Relaxed structures from a DFT study of P substituting for Si at the (211) twin boundary in C11b MoSi2

They can include metastable forms and reference structures, such as a clean host or a free molecule. Learned potentials proposed many of the starting structures, and made any amorphous part.

A periodic cell (Mo54PSi107), relaxed in r2SCAN with the first 27 atoms held:
162
Lattice="9.3072 3.9741 0 -2.8638 7.9482 0 0 0 25.7905" pbc="T T T"
Si 2.416 1.408 0
Mo 4.375 2.888 0
Si -0.39 4.099 0
Si 6.769 4.099 0
Si 4.564 5.382 0
Mo -0.637 6.862 0
Mo 6.523 6.862 0
Si 1.757 8.073 0
Si 6.712 9.357 0
Si 1.405 5.664 1.226
Si 8.564 5.664 1.226
Si 3.553 9.638 1.226
Mo 1.447 3.079 1.564
Mo 3.594 7.053 1.564
Mo 5.742 11.027 1.564
Si 3.587 4.451 1.991
Si -1.425 8.425 1.991
Si 5.735 8.425 1.991
Si 3.587 4.451 23.8
Si -1.425 8.425 23.8
Si 5.735 8.425 23.8
Mo 1.447 3.079 24.226
Mo 3.594 7.053 24.226
Mo 5.742 11.027 24.226
Si 1.405 5.664 24.564
Si 8.564 5.664 24.564
Si 3.553 9.638 24.564
Si 3.616 1.92 2.446
Si -1.396 5.894 2.445
Si 5.763 5.894 2.445
Mo 5.721 3.321 2.947
Mo 0.71 7.295 2.947
Mo 7.869 7.295 2.947
Si 0.695 4.713 3.424
Si 7.854 4.713 3.424
Si 2.843 8.687 3.425
Si 0.727 2.185 3.846
Si 2.875 6.159 3.848
Si 5.023 10.133 3.847
Mo 2.868 3.579 4.332
Mo -2.142 7.554 4.334
Mo 5.016 7.554 4.332
Si 5.011 4.989 4.831
Si 0 8.964 4.831
Si 7.158 8.964 4.83
Si 5.024 2.451 5.257
Si 0.014 6.425 5.254
Si 7.172 6.425 5.254
Mo 0.008 3.845 5.755
Mo 7.169 3.845 5.755
Mo 2.156 7.819 5.757
Si 0.005 1.266 6.215
Si 2.154 5.241 6.217
Si 4.3 9.213 6.217
Si 2.159 2.709 6.682
Si 4.305 6.68 6.684
Si 6.452 10.655 6.684
Mo 4.302 4.102 7.147
Mo 6.447 8.076 7.147
Mo -0.708 8.077 7.152
Si -0.715 5.498 7.646
Si 6.444 5.494 7.645
Si 1.43 9.469 7.656
Si -0.706 2.957 8.069
Si 6.457 2.955 8.07
Si 1.447 6.93 8.074
Mo 1.444 4.368 8.568
Mo 8.602 4.366 8.57
Mo 3.584 8.339 8.574
Si 1.43 1.793 9.034
Si 3.583 5.758 9.058
Si 5.732 9.735 9.051
Si 3.618 3.23 9.481
Si -1.394 7.21 9.482
Si 5.766 7.203 9.477
Mo -1.41 4.628 9.945
Mo 5.749 4.622 9.952
Mo 0.721 8.634 9.984
Si 0.698 6.028 10.457
Si 7.853 6.023 10.457
Si 2.856 10.001 10.457
Si 0.694 3.496 10.887
Si 7.885 3.488 10.909
Si 2.876 7.462 10.91
Mo 0.724 0.901 11.331
Mo 2.859 4.842 11.336
Mo 5.021 8.83 11.331
P 2.862 2.267 11.739
Si 5.05 6.245 11.675
Si -2.109 6.254 11.673
Si -0.268 2.564 12.896
Si 4.73 3.855 12.944
Mo -0.081 5.047 12.897
Mo 7.091 5.049 12.894
Si 1.883 6.53 12.882
Si 6.84 7.806 12.912
Mo 2.105 9.021 12.879
Si 4.044 10.5 12.894
Si -0.332 7.759 12.983
Si 2.84 2.299 14.034
Si -2.145 6.243 14.126
Si 5.029 6.252 14.119
Mo 0.669 0.878 14.47
Mo 2.838 4.868 14.462
Mo 4.999 8.828 14.464
Si 0.704 3.486 14.892
Si 7.86 3.482 14.894
Si 2.852 7.466 14.877
Si 0.678 6.023 15.336
Si 7.832 6.02 15.345
Si 2.818 9.993 15.322
Mo -1.429 4.618 15.841
Mo 5.727 4.616 15.831
Mo 0.704 8.599 15.809
Si 3.589 3.221 16.296
Si -1.42 7.201 16.318
Si 5.745 7.199 16.319
Si 1.416 1.782 16.736
Si 3.564 5.756 16.739
Si 5.713 9.729 16.744
Mo 1.424 4.363 17.225
Mo 8.579 4.36 17.232
Mo 3.57 8.337 17.221
Si 6.439 2.95 17.718
Si -0.717 2.951 17.723
Si 1.427 6.933 17.708
Si -0.729 5.491 18.146
Si 6.429 5.489 18.148
Si 1.415 9.465 18.136
Mo 4.286 4.096 18.639
Mo -0.724 8.073 18.642
Mo 6.434 8.071 18.645
Si 2.143 2.704 19.105
Si 4.29 6.677 19.106
Si 6.438 10.651 19.11
Si -0.007 1.262 19.575
Si 2.14 5.238 19.571
Si 4.287 9.21 19.573
Mo -0.003 3.842 20.038
Mo 7.155 3.84 20.039
Mo 2.144 7.816 20.035
Si 5.014 2.447 20.534
Si 0.004 6.422 20.535
Si 7.162 6.421 20.537
Si 5 4.986 20.957
Si -0.01 8.962 20.958
Si 7.15 8.961 20.961
Mo 2.861 3.578 21.458
Mo -2.15 7.552 21.459
Mo 5.008 7.551 21.459
Si 0.721 2.183 21.944
Si 2.868 6.157 21.942
Si 5.016 10.131 21.943
Si 0.69 4.712 22.366
Si 7.849 4.711 22.366
Si 2.837 8.686 22.365
Mo 5.716 3.319 22.844
Mo 0.705 7.294 22.844
Mo 7.864 7.293 22.845
Si 3.612 1.919 23.343
Si -1.399 5.893 23.344
Si 5.759 5.892 23.343

A periodic cell (Mo54PSi107), relaxed in r2SCAN with the first 27 atoms held:
162
Lattice="9.3072 3.9741 0 -2.8638 7.9482 0 0 0 25.7905" pbc="T T T"
Si 2.416 1.408 0
Mo 4.375 2.888 0
Si -0.39 4.099 0
Si 6.769 4.099 0
Si 4.564 5.382 0
Mo -0.637 6.862 0
Mo 6.523 6.862 0
Si 1.757 8.073 0
Si 6.712 9.357 0
Si 1.405 5.664 1.226
Si 8.564 5.664 1.226
Si 3.553 9.638 1.226
Mo 1.447 3.079 1.564
Mo 3.594 7.053 1.564
Mo 5.742 11.027 1.564
Si 3.587 4.451 1.991
Si -1.425 8.425 1.991
Si 5.735 8.425 1.991
Si 3.587 4.451 23.8
Si -1.425 8.425 23.8
Si 5.735 8.425 23.8
Mo 1.447 3.079 24.226
Mo 3.594 7.053 24.226
Mo 5.742 11.027 24.226
Si 1.405 5.664 24.564
Si 8.564 5.664 24.564
Si 3.553 9.638 24.564
Si 3.613 1.919 2.444
Si -1.398 5.893 2.444
Si 5.761 5.893 2.443
Mo 5.718 3.32 2.945
Mo 0.707 7.294 2.945
Mo 7.866 7.295 2.946
Si 0.691 4.713 3.422
Si 7.851 4.713 3.422
Si 2.839 8.687 3.422
Si 0.723 2.185 3.845
Si 2.871 6.158 3.845
Si 5.019 10.133 3.845
Mo 2.864 3.579 4.331
Mo -2.148 7.554 4.332
Mo 5.012 7.553 4.331
Si 5.005 4.989 4.827
Si -0.007 8.963 4.828
Si 7.153 8.964 4.828
Si 5.019 2.45 5.251
Si 0.006 6.425 5.252
Si 7.167 6.425 5.252
Mo 0.002 3.845 5.754
Mo 7.16 3.845 5.751
Mo 2.149 7.818 5.75
Si -0.003 1.266 6.215
Si 2.146 5.239 6.212
Si 4.293 9.213 6.212
Si 2.149 2.706 6.679
Si 4.297 6.68 6.678
Si 6.444 10.655 6.68
Mo 4.292 4.101 7.147
Mo -0.719 8.076 7.148
Mo 6.441 8.076 7.146
Si -0.727 5.496 7.645
Si 6.435 5.494 7.642
Si 1.424 9.467 7.641
Si -0.712 2.958 8.069
Si 6.45 2.955 8.065
Si 1.439 6.931 8.062
Mo 1.436 4.367 8.568
Mo 8.588 4.367 8.563
Mo 3.579 8.34 8.558
Si 1.423 1.788 9.048
Si 3.577 5.759 9.045
Si 5.718 9.735 9.049
Si 3.605 3.224 9.472
Si -1.419 7.21 9.479
Si 5.749 7.206 9.472
Mo -1.427 4.629 9.959
Mo 5.732 4.621 9.954
Mo 0.727 8.596 9.957
Si 0.67 6.028 10.423
Si 7.842 6.027 10.447
Si 2.833 9.995 10.445
Si 0.716 3.498 10.902
Si 7.87 3.49 10.906
Si 2.854 7.46 10.888
Mo 0.688 0.903 11.326
Mo 2.842 4.883 11.347
Mo 4.985 8.831 11.326
Si 2.882 2.274 11.687
Si -2.13 6.267 11.695
Si 5.046 6.256 11.676
Si -0.271 2.583 12.895
Si 4.705 3.847 12.895
Mo 7.091 5.048 12.895
Mo -0.003 5.095 12.895
P 1.946 6.492 12.895
Si -0.332 7.822 12.896
Si 6.829 7.821 12.895
Mo 2.077 8.985 12.895
Si 4.021 10.501 12.895
Si 2.881 2.275 14.103
Si -2.131 6.267 14.095
Si 5.045 6.255 14.114
Mo 2.842 4.883 14.443
Mo 0.688 0.903 14.464
Mo 4.985 8.83 14.464
Si 0.715 3.498 14.888
Si 7.87 3.49 14.885
Si 2.853 7.46 14.902
Si 7.841 6.027 15.343
Si 2.832 9.995 15.345
Si 0.669 6.028 15.367
Mo -1.428 4.629 15.831
Mo 5.731 4.62 15.836
Mo 0.726 8.596 15.833
Si 3.605 3.224 16.319
Si -1.42 7.21 16.311
Si 5.749 7.206 16.319
Si 1.423 1.788 16.742
Si 3.576 5.759 16.745
Si 5.717 9.735 16.741
Mo 1.435 4.367 17.223
Mo 8.588 4.367 17.227
Mo 3.578 8.34 17.232
Si -0.713 2.958 17.721
Si 6.449 2.955 17.725
Si 1.438 6.931 17.728
Si -0.727 5.496 18.146
Si 6.434 5.494 18.148
Si 1.424 9.467 18.149
Mo 4.292 4.101 18.644
Mo -0.719 8.076 18.642
Mo 6.441 8.076 18.644
Si 2.149 2.706 19.111
Si 4.297 6.68 19.112
Si 6.443 10.655 19.11
Si -0.003 1.266 19.576
Si 2.146 5.239 19.578
Si 4.293 9.213 19.578
Mo 0.002 3.845 20.036
Mo 7.16 3.844 20.039
Mo 2.149 7.818 20.04
Si 5.019 2.45 20.539
Si 0.006 6.425 20.538
Si 7.167 6.425 20.538
Si 5.005 4.989 20.963
Si -0.007 8.963 20.962
Si 7.153 8.964 20.962
Mo 2.864 3.579 21.459
Mo -2.148 7.554 21.459
Mo 5.012 7.553 21.46
Si 0.723 2.184 21.945
Si 2.871 6.158 21.946
Si 5.019 10.133 21.945
Si 0.691 4.713 22.367
Si 7.851 4.713 22.367
Si 2.839 8.687 22.368
Mo 5.718 3.32 22.845
Mo 0.707 7.294 22.845
Mo 7.866 7.295 22.844
Si 3.614 1.919 23.346
Si -1.398 5.894 23.346
Si 5.761 5.893 23.346

A periodic cell (Mo54PSi107), relaxed in r2SCAN with the first 27 atoms held:
162
Lattice="9.3072 3.9741 0 -2.8638 7.9482 0 0 0 25.7905" pbc="T T T"
Si 2.416 1.408 0
Mo 4.375 2.888 0
Si -0.39 4.099 0
Si 6.769 4.099 0
Si 4.564 5.382 0
Mo -0.637 6.862 0
Mo 6.523 6.862 0
Si 1.757 8.073 0
Si 6.712 9.357 0
Si 1.405 5.664 1.226
Si 8.564 5.664 1.226
Si 3.553 9.638 1.226
Mo 1.447 3.079 1.564
Mo 3.594 7.053 1.564
Mo 5.742 11.027 1.564
Si 3.587 4.451 1.991
Si -1.425 8.425 1.991
Si 5.735 8.425 1.991
Si 3.587 4.451 23.8
Si -1.425 8.425 23.8
Si 5.735 8.425 23.8
Mo 1.447 3.079 24.226
Mo 3.594 7.053 24.226
Mo 5.742 11.027 24.226
Si 1.405 5.664 24.564
Si 8.564 5.664 24.564
Si 3.553 9.638 24.564
Si 3.614 1.919 2.442
Si -1.398 5.893 2.442
Si 5.761 5.893 2.443
Mo 5.718 3.32 2.948
Mo 0.706 7.294 2.947
Mo 7.867 7.294 2.949
Si 0.692 4.711 3.421
Si 7.85 4.712 3.423
Si 2.84 8.686 3.42
Si 0.723 2.183 3.844
Si 2.871 6.158 3.845
Si 5.018 10.132 3.845
Mo 2.863 3.578 4.334
Mo -2.148 7.553 4.335
Mo 5.012 7.553 4.334
Si 5.005 4.988 4.828
Si -0.005 8.962 4.827
Si 7.153 8.962 4.827
Si 0.008 6.424 5.248
Si 5.02 2.449 5.252
Si 7.166 6.424 5.253
Mo 0.005 3.843 5.756
Mo 7.16 3.844 5.755
Mo 2.151 7.818 5.751
Si -0.003 1.264 6.214
Si 2.147 5.235 6.213
Si 4.294 9.213 6.215
Si 2.152 2.702 6.675
Si 4.298 6.68 6.678
Si 6.442 10.655 6.68
Mo 4.289 4.098 7.15
Mo -0.717 8.073 7.151
Mo 6.442 8.075 7.152
Si -0.73 5.496 7.627
Si 6.434 5.494 7.645
Si 1.424 9.465 7.651
Si 1.447 6.932 8.044
Si -0.71 2.955 8.068
Si 6.449 2.955 8.071
Mo 1.424 4.385 8.585
Mo 8.589 4.368 8.566
Mo 3.58 8.337 8.568
Si 1.43 1.78 9.048
Si 3.589 5.764 9.041
Si 5.724 9.731 9.051
Si 3.603 3.225 9.479
Si -1.438 7.209 9.47
Si 5.755 7.204 9.482
Mo -1.391 4.644 9.949
Mo 5.732 4.623 9.957
Mo 0.726 8.573 9.959
P 0.693 5.985 10.435
Si 7.841 6.024 10.456
Si 2.83 9.996 10.454
Si 0.715 3.446 10.914
Si 7.868 3.491 10.907
Si 2.887 7.471 10.917
Mo 0.704 0.883 11.333
Mo 2.818 4.879 11.305
Mo 5.005 8.838 11.33
Si 2.893 2.269 11.679
Si -2.139 6.253 11.69
Si 5.032 6.253 11.688
Si -0.271 2.564 12.901
Si 4.688 3.847 12.898
Mo -0.066 5.067 12.859
Mo 7.086 5.056 12.892
Si 1.892 6.548 12.916
Si -0.327 7.822 12.926
Si 6.832 7.819 12.925
Mo 2.077 9.03 12.887
Si 4.031 10.512 12.901
Si 2.879 2.285 14.11
Si -2.131 6.264 14.115
Si 5.029 6.26 14.114
Mo 0.694 0.894 14.465
Mo 2.848 4.864 14.456
Mo 4.992 8.842 14.467
Si 0.71 3.498 14.885
Si 7.867 3.495 14.891
Si 2.862 7.471 14.896
Si 0.677 6.027 15.337
Si 7.837 6.028 15.341
Si 2.828 10.003 15.342
Mo -1.426 4.627 15.83
Mo 5.733 4.627 15.837
Mo 0.721 8.599 15.831
Si 3.602 3.232 16.315
Si -1.412 7.207 16.318
Si 5.748 7.207 16.319
Si 1.423 1.789 16.742
Si 3.571 5.761 16.742
Si 5.718 9.737 16.744
Mo 1.43 4.369 17.222
Mo 8.588 4.368 17.227
Mo 3.576 8.342 17.227
Si -0.712 2.958 17.722
Si 6.447 2.958 17.724
Si 1.435 6.932 17.722
Si -0.725 5.496 18.146
Si 6.434 5.496 18.148
Si 1.422 9.469 18.147
Mo 4.291 4.102 18.644
Mo -0.719 8.077 18.643
Mo 6.44 8.077 18.644
Si 2.148 2.708 19.109
Si 4.296 6.682 19.11
Si 6.444 10.656 19.11
Si -0.003 1.267 19.576
Si 2.145 5.24 19.576
Si 4.293 9.214 19.577
Mo 0.001 3.846 20.038
Mo 7.16 3.845 20.039
Mo 2.149 7.819 20.038
Si 5.018 2.451 20.538
Si 0.007 6.426 20.537
Si 7.166 6.426 20.538
Si 5.005 4.99 20.962
Si -0.007 8.964 20.962
Si 7.153 8.964 20.962
Mo 2.864 3.58 21.459
Mo -2.148 7.554 21.459
Mo 5.012 7.554 21.459
Si 0.723 2.185 21.945
Si 2.871 6.159 21.945
Si 5.018 10.133 21.945
Si 0.691 4.713 22.367
Si 7.851 4.713 22.367
Si 2.839 8.687 22.367
Mo 5.718 3.321 22.845
Mo 0.707 7.295 22.845
Mo 7.866 7.295 22.845
Si 3.613 1.919 23.345
Si -1.398 5.894 23.345
Si 5.761 5.894 23.345

A periodic cell (Mo54PSi107), relaxed in r2SCAN with the first 27 atoms held:
162
Lattice="9.3072 3.9741 0 -2.8638 7.9482 0 0 0 25.7905" pbc="T T T"
Si 2.416 1.408 0
Mo 4.375 2.888 0
Si -0.39 4.099 0
Si 6.769 4.099 0
Si 4.564 5.382 0
Mo -0.637 6.862 0
Mo 6.523 6.862 0
Si 1.757 8.073 0
Si 6.712 9.357 0
Si 1.405 5.664 1.226
Si 8.564 5.664 1.226
Si 3.553 9.638 1.226
Mo 1.447 3.079 1.564
Mo 3.594 7.053 1.564
Mo 5.742 11.027 1.564
Si 3.587 4.451 1.991
Si -1.425 8.425 1.991
Si 5.735 8.425 1.991
Si 3.587 4.451 23.8
Si -1.425 8.425 23.8
Si 5.735 8.425 23.8
Mo 1.447 3.079 24.226
Mo 3.594 7.053 24.226
Mo 5.742 11.027 24.226
Si 1.405 5.664 24.564
Si 8.564 5.664 24.564
Si 3.553 9.638 24.564
Si 3.615 1.919 2.442
Si -1.396 5.893 2.441
Si 5.763 5.894 2.442
Mo 5.72 3.321 2.949
Mo 0.708 7.295 2.949
Mo 7.868 7.294 2.948
Si 0.693 4.712 3.422
Si 7.852 4.712 3.422
Si 2.841 8.687 3.421
Si 0.726 2.184 3.843
Si 2.873 6.159 3.844
Si 5.02 10.133 3.844
Mo 2.865 3.579 4.335
Mo -2.144 7.554 4.336
Mo 5.014 7.554 4.335
Si 5.008 4.989 4.827
Si -0.003 8.963 4.828
Si 7.157 8.962 4.826
Si 5.022 2.451 5.253
Si 0.011 6.427 5.252
Si 7.171 6.424 5.252
Mo 0.007 3.842 5.754
Mo 7.166 3.847 5.759
Mo 2.151 7.82 5.754
Si 0.003 1.263 6.215
Si 2.152 5.239 6.212
Si 4.296 9.213 6.214
Si 2.156 2.708 6.677
Si 4.303 6.681 6.683
Si 6.444 10.651 6.67
Mo 4.298 4.1 7.149
Mo -0.723 8.066 7.173
Mo 6.448 8.079 7.15
Si -0.71 5.489 7.623
Si 6.44 5.496 7.644
Si 1.429 9.466 7.648
Si -0.709 2.961 8.071
Si 6.454 2.959 8.071
Si 1.456 6.929 8.062
Mo 1.437 4.377 8.567
Mo 8.627 4.354 8.58
Mo 3.584 8.342 8.57
Si 1.433 1.833 9.04
Si 5.704 9.728 9.041
Si 3.585 5.763 9.053
Si 3.617 3.235 9.482
P -1.405 7.238 9.493
Si 5.767 7.21 9.482
Mo 5.751 4.63 9.944
Mo -1.411 4.652 9.938
Mo 0.704 8.583 9.942
Si 0.713 6.023 10.462
Si 7.85 6.036 10.457
Si 2.835 10 10.46
Si 0.714 3.501 10.906
Si 7.863 3.492 10.913
Si 2.866 7.468 10.908
Mo 0.713 0.877 11.306
Mo 2.864 4.863 11.331
Mo 5.01 8.842 11.328
Si 2.896 2.278 11.683
Si -2.128 6.252 11.703
Si 5.046 6.256 11.681
Si -0.267 2.565 12.889
Si 4.689 3.844 12.927
Mo -0.074 5.059 12.885
Mo 7.087 5.056 12.891
Si 1.886 6.536 12.897
Si -0.323 7.818 12.924
Si 6.833 7.816 12.929
Mo 2.074 9.028 12.89
Si 4.028 10.51 12.899
Si 2.875 2.287 14.113
Si -2.144 6.26 14.118
Si 5.02 6.259 14.116
Mo 0.688 0.894 14.455
Mo 2.837 4.866 14.465
Mo 4.982 8.839 14.466
Si 0.701 3.494 14.888
Si 7.86 3.494 14.891
Si 2.848 7.468 14.892
Si 0.674 6.027 15.339
Si 7.832 6.028 15.34
Si 2.82 10 15.342
Mo -1.433 4.625 15.831
Mo 5.726 4.625 15.834
Mo 0.713 8.6 15.833
Si 3.593 3.232 16.318
Si -1.418 7.207 16.317
Si 5.741 7.206 16.319
Si 1.416 1.787 16.74
Si 3.564 5.761 16.744
Si 5.711 9.735 16.744
Mo 1.422 4.367 17.226
Mo 8.583 4.367 17.225
Mo 3.57 8.341 17.228
Si -0.718 2.957 17.722
Si 6.441 2.957 17.723
Si 1.429 6.931 17.723
Si -0.731 5.495 18.147
Si 6.429 5.495 18.148
Si 1.417 9.469 18.148
Mo 4.287 4.102 18.644
Mo -0.725 8.076 18.644
Mo 6.435 8.076 18.644
Si 2.143 2.707 19.11
Si 4.291 6.681 19.11
Si 6.439 10.655 19.11
Si -0.008 1.266 19.576
Si 2.14 5.24 19.576
Si 4.288 9.214 19.577
Mo -0.004 3.845 20.038
Mo 7.156 3.845 20.038
Mo 2.144 7.819 20.039
Si 5.014 2.451 20.538
Si 0.003 6.425 20.537
Si 7.162 6.425 20.538
Si 5.001 4.989 20.962
Si -0.01 8.963 20.962
Si 7.149 8.964 20.962
Mo 2.861 3.579 21.459
Mo -2.151 7.554 21.459
Mo 5.009 7.554 21.459
Si 0.72 2.185 21.945
Si 2.868 6.159 21.945
Si 5.016 10.133 21.945
Si 0.689 4.713 22.367
Si 7.849 4.713 22.367
Si 2.837 8.687 22.367
Mo 5.716 3.32 22.845
Mo 0.705 7.294 22.845
Mo 7.864 7.294 22.845
Si 3.611 1.919 23.345
Si -1.4 5.893 23.345
Si 5.759 5.893 23.345

A periodic cell (Mo54PSi107), relaxed in r2SCAN with the first 27 atoms held:
162
Lattice="9.3072 3.9741 0 -2.8638 7.9482 0 0 0 25.7905" pbc="T T T"
Si 2.416 1.408 0
Mo 4.375 2.888 0
Si -0.39 4.099 0
Si 6.769 4.099 0
Si 4.564 5.382 0
Mo -0.637 6.862 0
Mo 6.523 6.862 0
Si 1.757 8.073 0
Si 6.712 9.357 0
Si 1.405 5.664 1.226
Si 8.564 5.664 1.226
Si 3.553 9.638 1.226
Mo 1.447 3.079 1.564
Mo 3.594 7.053 1.564
Mo 5.742 11.027 1.564
Si 3.587 4.451 1.991
Si -1.425 8.425 1.991
Si 5.735 8.425 1.991
Si 3.587 4.451 23.8
Si -1.425 8.425 23.8
Si 5.735 8.425 23.8
Mo 1.447 3.079 24.226
Mo 3.594 7.053 24.226
Mo 5.742 11.027 24.226
Si 1.405 5.664 24.564
Si 8.564 5.664 24.564
Si 3.553 9.638 24.564
Si 3.613 1.919 2.443
Si -1.399 5.894 2.443
Si 5.761 5.893 2.443
Mo 5.717 3.32 2.947
Mo 0.706 7.294 2.948
Mo 7.865 7.294 2.948
Si 0.69 4.712 3.422
Si 7.85 4.712 3.422
Si 2.838 8.686 3.421
Si 0.722 2.185 3.845
Si 2.87 6.158 3.844
Si 5.018 10.132 3.845
Mo 2.862 3.579 4.333
Mo -2.149 7.554 4.335
Mo 5.009 7.554 4.333
Si 5.004 4.989 4.828
Si -0.008 8.963 4.829
Si 7.152 8.963 4.828
Si 5.018 2.449 5.25
Si 0.004 6.424 5.252
Si 7.165 6.425 5.252
Mo 0 3.845 5.756
Mo 7.159 3.844 5.754
Mo 2.148 7.819 5.754
Si -0.005 1.265 6.214
Si 2.144 5.238 6.211
Si 4.291 9.213 6.215
Si 2.147 2.706 6.681
Si 4.295 6.683 6.678
Si 6.442 10.655 6.682
Mo 4.289 4.099 7.147
Mo 6.436 8.077 7.147
Mo -0.72 8.077 7.154
Si -0.731 5.494 7.645
Si 6.435 5.495 7.64
Si 1.421 9.466 7.647
Si -0.715 2.957 8.071
Si 6.447 2.957 8.065
Si 1.429 6.927 8.057
Mo 1.431 4.368 8.571
Mo 8.588 4.366 8.568
Mo 3.567 8.333 8.582
Si 1.42 1.786 9.049
Si 3.577 5.756 9.023
Si 5.715 9.733 9.052
Si 3.595 3.238 9.477
Si -1.411 7.208 9.481
Si 5.75 7.205 9.47
Mo 5.729 4.637 9.949
Mo -1.435 4.624 9.956
Mo 0.757 8.585 9.971
Si 0.652 6.013 10.448
Si 2.831 10.048 10.434
Si 7.84 6.029 10.457
Si 0.712 3.494 10.908
Si 7.871 3.496 10.907
P 2.837 7.49 10.938
Mo 0.706 0.893 11.327
Mo 2.846 4.893 11.319
Mo 4.952 8.824 11.317
Si 2.887 2.29 11.68
Si -2.137 6.256 11.688
Si 5.062 6.251 11.697
Si -0.263 2.565 12.901
Si 4.689 3.853 12.895
Mo -0.072 5.057 12.885
Mo 7.1 5.051 12.893
Si 1.87 6.535 12.918
Si -0.33 7.82 12.905
Si 6.835 7.824 12.891
Mo 2.082 9.016 12.87
Si 4.031 10.513 12.903
Si 2.884 2.283 14.11
Si -2.129 6.259 14.112
Si 5.031 6.26 14.105
Mo 0.703 0.893 14.464
Mo 2.848 4.864 14.458
Mo 4.997 8.838 14.46
Si 0.712 3.494 14.889
Si 7.876 3.492 14.89
Si 2.866 7.467 14.892
Si 0.682 6.025 15.341
Si 7.843 6.027 15.337
Si 2.834 10.001 15.339
Mo -1.421 4.628 15.836
Mo 5.737 4.625 15.832
Mo 0.729 8.6 15.829
Si 3.606 3.232 16.314
Si -1.406 7.207 16.315
Si 5.754 7.205 16.313
Si 1.428 1.788 16.742
Si 3.576 5.76 16.74
Si 5.724 9.736 16.742
Mo 1.434 4.367 17.224
Mo 8.593 4.368 17.225
Mo 3.582 8.341 17.224
Si -0.708 2.957 17.722
Si 6.451 2.958 17.721
Si 1.44 6.931 17.721
Si -0.722 5.495 18.146
Si 6.438 5.495 18.145
Si 1.427 9.469 18.145
Mo 4.295 4.102 18.643
Mo -0.715 8.077 18.643
Mo 6.443 8.076 18.643
Si 2.151 2.707 19.109
Si 4.299 6.681 19.109
Si 6.447 10.656 19.109
Si 0 1.266 19.575
Si 2.148 5.24 19.575
Si 4.296 9.214 19.575
Mo 0.004 3.845 20.038
Mo 7.163 3.845 20.038
Mo 2.152 7.819 20.037
Si 5.021 2.451 20.536
Si 0.009 6.425 20.537
Si 7.168 6.425 20.537
Si 5.007 4.99 20.961
Si -0.004 8.964 20.961
Si 7.155 8.964 20.961
Mo 2.866 3.58 21.459
Mo -2.146 7.554 21.459
Mo 5.013 7.554 21.459
Si 0.724 2.185 21.944
Si 2.872 6.159 21.944
Si 5.02 10.133 21.944
Si 0.693 4.713 22.367
Si 7.852 4.713 22.366
Si 2.84 8.687 22.366
Mo 5.719 3.321 22.845
Mo 0.708 7.295 22.845
Mo 7.867 7.295 22.845
Si 3.614 1.919 23.345
Si -1.398 5.894 23.345
Si 5.761 5.894 23.345
